Relaxed structures: SrZrO3/SrZr0.75Sn0.25O3 on LaLuO3(001)

Each layer is strained to the substrate's lattice, and an alloy is one ordered cell. In a superlattice, the layers' middles were held while the interfaces relaxed.

Bulk SrZrO3, strained in its (001) plane, started from a⁻a⁻c⁻ tilts (SrZrO3), relaxed in r2SCAN:
{"group": "Imma", "cell": {"a": 5.915, "b": 8.12, "c": 5.915}, "sites": [["O", "4e", 0, 0.25, 0.9176], ["O", "8g", 0.25, 0.0438, 0.25], ["Sr", "4e", 0, 0.25, 0.4903], ["Zr", "4a", 0, 0, 0]]}

A superlattice of the two layers (72 O, 3 Sn, 24 Sr and 21 Zr atoms), relaxed in r2SCAN:
120
Lattice="5.915 0 0 0 5.915 0 0.0083 0.0216 48.6136" pbc="T T T"
Zr 2.957 2.954 0.001
O 4.267 1.307 0.313
O 4.6 4.266 0.312
O 0.447 0.102 2.012
Sr 5.872 2.807 2.03
O 2.515 3.046 2.042
Sr 2.989 5.76 2.037
O 4.297 1.353 3.729
O 4.563 4.298 3.719
Zr 0.002 0.002 4.035
Sn 2.958 2.96 4.038
O 1.622 4.567 4.346
O 1.356 1.621 4.355
Sr 2.931 0.159 6.039
O 3.4 2.874 6.037
Sr 0.042 3.112 6.043
O 5.471 5.817 6.053
O 1.313 1.659 7.763
O 1.651 4.613 7.771
Zr 0.003 0.008 8.077
Zr 2.961 2.965 8.077
O 4.27 1.318 8.383
O 4.608 4.271 8.391
O 0.452 0.113 10.099
Sr 5.879 2.82 10.109
O 2.52 3.057 10.116
Sr 2.99 5.772 10.114
O 4.301 1.364 11.808
O 4.564 4.309 11.798
Zr 0.005 0.012 12.115
Sn 2.962 2.969 12.115
O 1.36 1.63 12.433
O 1.623 4.574 12.423
Sr 2.934 0.167 14.117
O 3.404 2.882 14.114
Sr 0.045 3.119 14.121
O 5.473 5.825 14.132
O 1.314 1.667 15.843
O 1.655 4.621 15.85
Zr 0.005 0.014 16.156
Zr 2.963 2.972 16.156
O 4.27 1.322 16.462
O 4.612 4.276 16.469
O 0.45 0.118 18.181
Sr 5.881 2.824 18.191
O 2.524 3.063 18.197
Sr 2.993 5.777 18.195
O 4.301 1.368 19.89
O 4.568 4.314 19.882
Zr 0.007 0.019 20.201
Sn 2.965 2.976 20.198
O 1.36 1.639 20.516
O 1.627 4.583 20.507
Sr 2.937 0.175 22.199
O 3.408 2.89 22.194
Sr 0.05 3.128 22.207
O 5.477 5.834 22.223
O 1.323 1.671 23.926
O 1.658 4.631 23.926
Zr 0.015 0.023 24.247
Zr 2.967 2.983 24.236
O 4.283 1.34 24.555
O 4.613 4.291 24.564
O 0.47 0.133 26.277
Sr 5.888 2.822 26.27
O 2.51 3.089 26.266
Sr 3.005 5.78 26.267
O 4.283 1.338 27.975
O 4.607 4.296 27.975
Zr 0.008 0.024 28.305
Zr 2.967 2.981 28.302
O 1.326 1.667 28.631
O 1.649 4.623 28.63
Sr 2.927 0.183 30.333
O 3.427 2.873 30.334
Sr 0.047 3.14 30.334
O 5.461 5.83 30.335
O 1.324 1.665 32.039
O 1.65 4.623 32.039
Zr 0.008 0.022 32.366
Zr 2.966 2.979 32.366
O 4.282 1.336 32.694
O 4.607 4.293 32.694
O 0.471 0.13 34.397
Sr 5.885 2.819 34.397
O 2.503 3.087 34.397
Sr 3.004 5.776 34.397
O 4.282 1.336 36.1
O 4.607 4.293 36.1
Zr 0.008 0.022 36.428
Zr 2.966 2.979 36.428
O 1.324 1.665 36.756
O 1.65 4.623 36.756
Sr 2.928 0.182 38.459
O 3.428 2.871 38.459
Sr 0.046 3.14 38.459
O 5.461 5.829 38.459
O 1.325 1.665 40.161
O 1.649 4.622 40.161
Zr 0.009 0.022 40.489
Zr 2.966 2.979 40.49
O 4.283 1.336 40.818
O 4.606 4.294 40.818
O 0.473 0.13 42.518
Sr 5.885 2.819 42.52
O 2.503 3.087 42.52
Sr 3.005 5.777 42.52
O 4.284 1.337 44.222
O 4.605 4.293 44.221
Zr 0.009 0.02 44.547
Zr 2.965 2.978 44.551
O 1.327 1.662 44.877
O 1.648 4.62 44.878
Sr 2.928 0.179 46.582
O 3.425 2.869 46.585
Sr 0.043 3.136 46.579
O 5.459 5.825 46.573
O 1.319 1.668 48.283
O 1.65 4.62 48.291
Zr 5.918 5.935 48.602
